Relaxed surfaces of Y2Ni4ZnSi3 (P-4m2)

Miller indices refer to the conventional cell with roughly a = 4.0 Å, c = 9.6 Å. A slab's termination, or an adsorbate's site, needn't be the most stable one. Unless it was free, the lattice is the bulk crystal's, which may come from another functional.

A (112) slab (20 Ni, 15 Si, 10 Y and 5 Zn atoms), relaxed in r2SCAN:
50
Lattice="5.6146 0 0 0 11.014 0 0 0 26.1497" pbc="T T F"
Si 4.199 0.333 7.827
Zn 2.587 4.103 7.898
Ni 4.257 5.769 7.941
Si 0.098 4.098 8.216
Y 1.408 1.22 8.251
Y 1.354 7.009 8.376
Ni 2.917 9.617 8.491
Ni 5.482 9.624 8.501
Ni 4.153 2.428 8.557
Si 4.18 7.799 8.872
Ni 1.514 4.489 10.036
Si 1.409 9.883 10.141
Si 2.839 2.624 10.538
Zn 5.611 2.67 10.47
Y 4.219 5.384 10.615
Ni 5.591 8.135 10.736
Ni 2.827 8.141 10.762
Y 4.234 10.916 10.758
Ni 1.411 0.884 11.204
Si 1.415 6.404 11.28
Ni 4.24 2.95 12.395
Si 4.221 8.53 12.571
Y 1.398 3.957 13.009
Si 0.037 1.214 13.075
Zn 2.798 1.214 13.075
Ni 2.841 6.721 13.075
Ni 5.601 6.721 13.075
Y 1.398 9.484 13.141
Si 4.221 4.911 13.579
Ni 4.24 10.491 13.755
Ni 1.411 1.543 14.945
Si 1.415 7.037 14.87
Y 4.234 2.525 15.391
Ni 2.827 5.301 15.388
Ni 5.591 5.307 15.414
Y 4.219 8.057 15.535
Si 2.839 10.818 15.612
Zn 5.611 10.772 15.68
Si 1.409 3.558 16.008
Ni 1.514 8.953 16.114
Si 4.18 5.642 17.277
Ni 4.153 0 17.593
Ni 5.482 3.817 17.648
Ni 2.917 3.825 17.658
Y 1.354 6.433 17.774
Y 1.408 1.207 17.899
Si 0.098 9.344 17.934
Ni 4.257 7.672 18.209
Si 4.199 2.095 18.323
Zn 2.587 9.339 18.252

A (100) slab (12 Ni, 9 Si, 6 Y and 3 Zn atoms), relaxed in r2SCAN with the first 10 atoms held:
30
Lattice="3.9702 0 0 0 9.4755 0 0 0 25.2254" pbc="T T F"
Ni 0 0 11.62
Y 1.985 2.354 11.62
Si 0 4.738 11.62
Ni 1.985 6.006 11.62
Si 1.985 8.273 11.62
Ni 1.985 0 13.605
Si 0 1.203 13.605
Ni 0 3.47 13.605
Zn 1.985 4.738 13.605
Y 0 7.121 13.605
Ni 1.985 6.02 7.471
Si 0 4.77 7.633
Si 1.985 8.382 7.634
Y 1.985 2.337 7.732
Ni 0 9.404 7.945
Zn 1.985 4.815 9.546
Ni 0 3.51 9.596
Y 0 7.122 9.601
Ni 1.985 0.036 9.674
Si 0 1.269 9.714
Si 1.985 8.21 15.504
Ni 0 9.447 15.536
Y 1.985 2.374 15.626
Si 0 4.727 15.586
Ni 1.985 5.951 15.736
Ni 1.985 0.069 17.276
Y 0 7.231 17.421
Ni 0 3.375 17.505
Si 0 1.076 17.589
Zn 1.985 4.712 17.808

A (101) slab (12 Ni, 9 Si, 6 Y and 3 Zn atoms), relaxed in r2SCAN with the first 10 atoms held:
30
Lattice="3.9702 0 0 0 10.2736 0 0 0 25.3754" pbc="T T F"
Y 1.985 0.637 11.312
Y 0 5.801 11.323
Si 0 2.835 12.233
Ni 1.985 7.972 12.233
Ni 1.985 4.005 12.723
Si 0 9.081 12.698
Ni 0 0.899 13.574
Si 1.985 6.096 13.599
Zn 1.985 2.068 14.064
Ni 0 7.205 14.064
Y 1.985 2.267 7.886
Y 0 7.407 7.927
Si 0 4.43 8.505
Ni 1.985 5.531 8.811
Ni 1.985 9.475 8.807
Si 0 0.278 8.936
Ni 0 2.436 9.85
Si 1.985 7.541 9.985
Zn 1.985 3.684 10.404
Ni 0 8.712 10.426
Y 0 4.246 14.976
Y 1.985 9.387 14.984
Si 0 1.345 15.868
Ni 1.985 6.494 15.879
Si 0 7.578 16.319
Ni 1.985 2.453 16.414
Ni 0 9.703 17.071
Si 1.985 4.57 17.208
Ni 0 5.608 17.331
Zn 1.985 0.495 17.776

A (103) slab (20 Ni, 15 Si, 10 Y and 5 Zn atoms), relaxed in r2SCAN with the first 14 atoms held:
50
Lattice="3.9702 0 0 0 15.2198 0 0 0 26.4227" pbc="T T F"
Zn 1.985 1.396 11.358
Ni 0 9.006 11.358
Ni 1.985 7.453 12.593
Si 0 15.063 12.593
Ni 0 12.72 12.837
Si 1.985 5.15 12.888
Y 0 2.88 13.223
Y 1.985 10.472 13.2
Si 0 8.201 13.535
Ni 1.985 0.632 13.586
Ni 0 5.899 13.829
Zn 1.985 13.509 13.829
Ni 1.985 4.346 15.065
Si 0 11.956 15.065
Si 0 6.163 7.818
Ni 1.985 13.612 7.961
Ni 0 3.815 8.09
Si 1.985 11.38 8.099
Y 0 9.096 8.345
Y 1.985 1.574 8.356
Ni 1.985 7.018 8.484
Si 0 14.457 8.547
Zn 1.985 4.698 8.799
Ni 0 12.135 8.839
Si 0 2.95 10.16
Ni 1.985 10.51 10.19
Ni 0 0.609 10.345
Si 1.985 8.227 10.407
Y 1.985 13.584 10.735
Y 0 5.989 10.835
Ni 1.985 3.759 11.048
Si 0 11.301 11.048
Ni 0 9.6 15.324
Si 1.985 2.048 15.365
Y 1.985 7.359 15.658
Y 0 14.994 15.686
Si 0 5.105 16.006
Ni 1.985 12.727 16.082
Ni 0 2.829 16.239
Zn 1.985 10.383 16.302
Ni 1.985 1.235 17.577
Si 0 8.856 17.613
Ni 0 6.528 17.778
Si 1.985 14.139 17.856
Y 1.985 4.224 18.04
Y 0 11.877 18.039
Si 0 1.99 18.34
Ni 1.985 9.535 18.475
Ni 0 14.98 18.467
Zn 1.985 7.193 18.875

A (113) slab (20 Ni, 15 Si, 10 Y and 5 Zn atoms), relaxed in r2SCAN with the first 20 atoms held:
50
Lattice="5.6146 0 0 2.8073 12.6773 0 0 0 25.4638" pbc="T T F"
Si 4.211 7.049 10.754
Ni 2.807 5.217 11.004
Ni 5.615 5.217 11.004
Si 4.211 3.386 11.254
Y 7.018 7.909 11.519
Ni 4.211 12.504 11.847
Zn 2.807 10.623 12.053
Si 5.615 10.623 12.053
Ni 4.211 8.743 12.26
Y 4.211 0.66 12.588
Si 1.404 5.184 12.852
Ni 2.807 3.352 13.102
Ni 5.615 3.352 13.102
Si 1.404 1.521 13.353
Y 4.211 6.044 13.617
Ni 7.018 10.639 13.945
Si 2.807 8.758 14.152
Zn 5.615 8.758 14.152
Ni 7.018 6.878 14.358
Y 4.211 11.473 14.686
Zn 5.028 2.137 7.049
Si 2.834 1.92 7.922
Ni 1.197 3.391 7.914
Ni 0.949 0.89 8.34
Y 4.098 4.631 8.508
Si 7.01 8.966 8.797
Si 1.352 5.264 9.131
Ni 2.669 7.127 9.082
Ni 5.702 7.137 9.059
Ni 4.43 1.789 9.536
Y 4.22 9.775 9.47
Zn 5.593 12.621 9.659
Si 8.383 12.516 10.028
Ni 6.961 10.727 10.137
Y 1.419 2.588 10.561
Si 4.189 3.335 14.934
Ni 2.812 1.487 15.168
Ni 5.589 1.507 15.157
Si 7.018 12.329 15.464
Y 1.387 4.132 15.669
Ni 4.195 8.599 16.127
Si 5.665 6.815 16.272
Ni 4.288 5.009 16.412
Zn 2.677 6.778 16.44
Y 7.028 9.633 16.716
Si 1.386 1.447 17.009
Ni 5.495 12.279 17.146
Ni 2.91 12.277 17.153
Si 4.207 10.434 17.404
Y 4.187 2.135 17.548
